Crystal record: K2Ag2TiS4 (C2)

This crystal was built from K2Ag2TiS4 (C222; itself a constructed crystal) by rearranging the Ti and Ag atoms into a pattern of space group C2.

Method
r2SCAN: meta-GGA DFT (VASP), gave the structure
PBEsol: plane-wave DFT (VASP), relaxed for itself

Computing times, on virtual CPUs of a shared Intel Xeon server
Method | k-points | One run
r2SCAN (VASP) | 5×4×4 | not given
r2SCAN (GPAW) | 5×4×4 | 17 min on 8 CPUs
PBEsol (VASP) | 5×4×4 | not given
OFR2 (VASP) | 5×4×4 | not given
One run is the wall time to compute the 18-atom cell from scratch, at fixed geometry with those k-points, plus any analysis of its bands, orbitals and charges, which differs between methods.

The formation energy's elemental references include the S8 molecule. The density of states is a broadened average over interpolated bands, and can be 20% or more from the value at the Fermi level itself. The spins were started parallel, and another order may lie lower.

Properties
Method | Formation energy (eV/atom) | Spin moment per atom (μB) | Volume per atom (Å³) | Density of states within 0.4 eV of E_F (states/eV per atom)
r2SCAN | −1.036 | 0.02 | 25.90 | 0.18
PBEsol | −0.883 | 0.03 | 24.64 | 0.21

It has no band gap in r2SCAN, and the states at the Fermi level are mainly Ti d and S p. The hybrid HSE06 in the program VASP has no result, as it failed a test of convergence.

Stability
At 0 K, the machine-learned potential MACE-MPA-0 finds a vibration that is very soft or unstable. In r2SCAN another ordering, of space group C222, lies 113 meV/atom lower.

Structure
The crystal is monoclinic (C2). Its primitive cell in POSCAR format:
K2Ag2TiS4
1.0
2.914 -6.6469 0
5.7401 -0.0431 6.1297
-5.7401 0.0431 6.1297
S K Ti Ag
8 4 2 4
Direct
0.2513 0.6559 0.1002
0.1901 0.1938 0.5712
0.7487 0.6002 0.1559
0.8099 0.0712 0.6938
0.7831 0.5209 0.688
0.7835 0.0706 0.2452
0.2169 0.188 0.0209
0.2165 0.7452 0.5706
0.5 0.4117 0.9117
0.5 0.8486 0.3486
0.4586 0.3659 0.3904
0.5414 0.8904 0.8659
0 0.2579 0.7579
0 0.0038 0.5038
0 0.7629 0.2629
0.0805 0.9413 0.9722
0.9195 0.4722 0.4413
0 0.4995 0.9995